Relaxed crystal structures

LiAuSc6I12 (R-3), relaxed in r2SCAN+rVV10:
{"group": "R-3", "cell": {"a": 14.878, "c": 10.181}, "sites": [["Au", "3a", 0, 0, 0], ["Li", "3b", 0, 0, 0.5], ["Sc", "18f", 0.047, 0.1625, 0.8483], ["I", "18f", 0.0218, 0.5856, 0.6624], ["I", "18f", 0.0524, 0.18, 0.3306]]}

LiAlZr6I12 (R-3), relaxed in r2SCAN+rVV10:
{"group": "R-3", "cell": {"a": 14.793, "c": 10.181}, "sites": [["Al", "3a", 0, 0, 0], ["Li", "3b", 0, 0, 0.5], ["Zr", "18f", 0.044, 0.1559, 0.8585], ["I", "18f", 0.019, 0.5842, 0.6631], ["I", "18f", 0.0511, 0.1793, 0.3288]]}

KBe6I13 (R-3), relaxed in r2SCAN+rVV10:
{"group": "R-3", "cell": {"a": 16.991, "c": 7.805}, "sites": [["K", "3a", 0, 0, 0], ["I", "3b", 0, 0, 0.5], ["Be", "18f", 0.2504, 0.0383, 0.9246], ["I", "18f", 0.2117, 0.1578, 0.8425], ["I", "18f", 0.2116, 0.9548, 0.6571]]}

HgBe3I6 (R-3), relaxed in r2SCAN+rVV10:
{"group": "R-3", "cell": {"a": 16.908, "c": 7.86}, "sites": [["Hg", "3a", 0, 0, 0], ["Hg", "3b", 0, 0, 0.5], ["Be", "18f", 0.25, 0.0413, 0.9276], ["I", "18f", 0.2165, 0.1622, 0.8398], ["I", "18f", 0.2096, 0.9542, 0.6638]]}

LiSc6RuI12 (R-3), relaxed in r2SCAN+rVV10:
{"group": "R-3", "cell": {"a": 14.856, "c": 10.158}, "sites": [["Ru", "3a", 0, 0, 0], ["Li", "3b", 0, 0, 0.5], ["Sc", "18f", 0.0452, 0.1573, 0.8544], ["I", "18f", 0.023, 0.5862, 0.6634], ["I", "18f", 0.0522, 0.1793, 0.3294]]}

Mg7TeI12 (R-3), relaxed in r2SCAN+rVV10:
{"group": "R-3", "cell": {"a": 15.059, "c": 10.222}, "sites": [["Te", "3a", 0, 0, 0], ["Mg", "3b", 0, 0, 0.5], ["Mg", "18f", 0.0552, 0.1794, 0.8293], ["I", "18f", 0.0282, 0.5874, 0.6608], ["I", "18f", 0.0556, 0.1774, 0.3331]]}

LiNi6I12Br (R-3), relaxed in r2SCAN+rVV10:
{"group": "R-3", "cell": {"a": 14.154, "c": 9.823}, "sites": [["Br", "3a", 0, 0, 0], ["Li", "3b", 0, 0, 0.5], ["Ni", "18f", 0.0558, 0.1808, 0.8284], ["I", "18f", 0.0276, 0.5815, 0.6586], ["I", "18f", 0.0562, 0.1777, 0.3154]]}

LiBe6I13 (R-3), relaxed in r2SCAN+rVV10:
{"group": "R-3", "cell": {"a": 14.91, "c": 9.764}, "sites": [["I", "3a", 0, 0, 0], ["Li", "3b", 0, 0, 0.5], ["Be", "18f", 0.4261, 0.0234, 0.0863], ["I", "18f", 0.0285, 0.5972, 0.6675], ["I", "18f", 0.0628, 0.1921, 0.3252]]}

LiPtSc6I12 (R-3), relaxed in r2SCAN+rVV10:
{"group": "R-3", "cell": {"a": 14.923, "c": 10.103}, "sites": [["Pt", "3a", 0, 0, 0], ["Li", "3b", 0, 0, 0.5], ["Sc", "18f", 0.0466, 0.162, 0.8548], ["I", "18f", 0.02, 0.5848, 0.6636], ["I", "18f", 0.0517, 0.1784, 0.3278]]}
